Relaxed point defects in PtGaNi6 (Fm-3m)

Each is one defect in a periodic cell, named by the atoms that it adds and removes. Nearby atoms may have rearranged, and its site needn't be the most stable one. Unless it was free, the lattice is the bulk crystal's, which may come from another functional.

One interstitial H atom (GaHNi6Pt, net moment 2.9 μB), relaxed in r2SCAN with the lattice free:
9
Lattice="3.6044 0 -3.6045 -3.6045 -3.6044 0 0 3.6044 -3.6045" pbc="T T T"
Ni -0.014 -1.776 -5.411
Ni 1.808 0.046 -5.411
Pt 0.006 -3.579 -3.608
Ni -1.796 -1.776 -3.628
Ni 1.808 -1.776 -3.589
Ga 0.006 0.026 -3.608
Ni -1.796 -3.598 -1.806
H -1.796 -1.776 -1.806
Ni 0.026 -1.776 -1.806
